Relaxed crystal structures

CuGaSe2 (I-42d), relaxed in PBEsol:
{"group": "I-42d", "cell": {"a": 5.57, "c": 11.073}, "sites": [["Cu", "4a", 0, 0, 0], ["Ga", "4b", 0, 0, 0.5], ["Se", "8d", 0.2419, 0.25, 0.125]]}

CuAlSe2 (P-42c), relaxed in r2SCAN:
{"group": "P-42c", "cell": {"a": 5.592, "c": 11.047}, "sites": [["Cu", "2e", 0, 0, 0], ["Cu", "2d", 0, 0.5, 0.25], ["Al", "2f", 0.5, 0.5, 0], ["Al", "2b", 0.5, 0, 0.25], ["Se", "8n", 0.2505, 0.2479, 0.1247]]}

Cu2Al3AsSe4 (I-4m2), relaxed in r2SCAN:
{"group": "I-4m2", "cell": {"a": 3.939, "c": 28.156}, "sites": [["Al", "2a", 0, 0, 0], ["Al", "4e", 0, 0, 0.1991], ["Cu", "4e", 0, 0, 0.5993], ["As", "2c", 0, 0.5, 0.25], ["Se", "4f", 0, 0.5, 0.05], ["Se", "4f", 0, 0.5, 0.6487]]}

Cu2Al3AsSe4 (I-4m2), relaxed in PBEsol:
{"group": "I-4m2", "cell": {"a": 3.931, "c": 27.932}, "sites": [["Al", "2a", 0, 0, 0], ["Al", "4e", 0, 0, 0.1986], ["Cu", "4e", 0, 0, 0.599], ["As", "2c", 0, 0.5, 0.25], ["Se", "4f", 0, 0.5, 0.0508], ["Se", "4f", 0, 0.5, 0.6473]]}

Cu2Al3AsSe4 (P-4m2), relaxed in r2SCAN:
{"group": "P-4m2", "cell": {"a": 3.939, "c": 28.148}, "sites": [["Al", "1a", 0, 0, 0], ["Al", "2f", 0.5, 0.5, 0.1022], ["Al", "2f", 0.5, 0.5, 0.3014], ["Al", "1c", 0.5, 0.5, 0.5], ["Cu", "2e", 0, 0, 0.2021], ["Cu", "2e", 0, 0, 0.4007], ["As", "2g", 0, 0.5, 0.0513], ["Se", "2g", 0, 0.5, 0.8474], ["Se", "2g", 0, 0.5, 0.2514], ["Se", "2g", 0, 0.5, 0.6486], ["Se", "2g", 0, 0.5, 0.45]]}
